Relaxed crystal structures

TaWSeS3 (Pm), relaxed in r2SCAN+rVV10:
{"group": "Pm", "cell": {"a": 5.702, "b": 3.287, "c": 6.499, "beta": 107.03}, "sites": [["Ta", "1a", 0, 0, 0], ["W", "1b", 0.4841, 0.5, 0.001], ["Se", "1a", 0.7445, 0, 0.2709], ["S", "1a", 0.5744, 0, 0.761], ["S", "1b", 0.0773, 0.5, 0.7488], ["S", "1b", 0.2444, 0.5, 0.2508]]}

TaMoTe4 (Pm), relaxed in r2SCAN+rVV10:
{"group": "Pm", "cell": {"a": 6.289, "b": 3.629, "c": 7.189, "beta": 107.08}, "sites": [["Ta", "1a", 0, 0, 0], ["Mo", "1b", 0.5178, 0.5, 0], ["Te", "1a", 0.7605, 0, 0.2634], ["Te", "1a", 0.5829, 0, 0.7365], ["Te", "1b", 0.094, 0.5, 0.7417], ["Te", "1b", 0.2665, 0.5, 0.2568]]}

Ta2MoReSe2 (P4mm), relaxed in PBE:
{"group": "P4mm", "cell": {"a": 3.31, "c": 10.456}, "sites": [["Se", "1a", 0, 0, 0.144], ["Ta", "1b", 0.5, 0.5, 0.2693], ["Mo", "1a", 0, 0, 0.4172], ["Re", "1b", 0.5, 0.5, 0.5526], ["Ta", "1a", 0, 0, 0.7038], ["Se", "1b", 0.5, 0.5, 0.829]]}

TaMoTe2Se2 (P-6m2), relaxed in r2SCAN+rVV10:
{"group": "P-6m2", "cell": {"a": 3.492, "c": 13.616}, "sites": [["Ta", "1c", "1/3", "2/3", 0], ["Se", "2i", "2/3", "1/3", 0.1214], ["Mo", "1f", "2/3", "1/3", 0.5], ["Te", "2h", "1/3", "2/3", 0.3667]]}

TaMoSe4 (P-6m2), relaxed in r2SCAN+rVV10:
{"group": "P-6m2", "cell": {"a": 3.382, "c": 13.029}, "sites": [["Ta", "1c", "1/3", "2/3", 0], ["Se", "2i", "2/3", "1/3", 0.1296], ["Mo", "1f", "2/3", "1/3", 0.5], ["Se", "2h", "1/3", "2/3", 0.3748]]}

TaMoTe2Se2 (P-3m1), relaxed in r2SCAN+rVV10:
{"group": "P-3m1", "cell": {"a": 3.496, "c": 27.07}, "sites": [["Ta", "2c", 0, 0, 0.1187], ["Se", "2d", "1/3", "2/3", 0.0578], ["Se", "2d", "1/3", "2/3", 0.1798], ["Mo", "2d", "1/3", "2/3", 0.3682], ["Te", "2d", "2/3", "1/3", 0.3013], ["Te", "2d", "2/3", "1/3", 0.4352]]}

TaMoTe4 (P-62m), relaxed in r2SCAN+rVV10:
{"group": "P-62m", "cell": {"a": 6.299, "c": 13.745}, "sites": [["Mo", "1a", 0, 0, 0], ["Ta", "2c", "1/3", "2/3", 0], ["Te", "6i", 0.3284, 0, 0.1308], ["Ta", "1b", 0, 0, 0.5], ["Mo", "2d", "1/3", "2/3", 0.5], ["Te", "6i", 0.6613, 0, 0.3712]]}

TaTe5 (Cmcm), relaxed in PBE:
{"group": "Cmcm", "cell": {"a": 3.807, "b": 15.445, "c": 14.147}, "sites": [["Ta", "4c", 0, 0.2948, 0.25], ["Te", "4c", 0, 0.6562, 0.25], ["Te", "8f", 0, 0.9023, 0.1513], ["Te", "8f", 0, 0.2041, 0.4324]]}
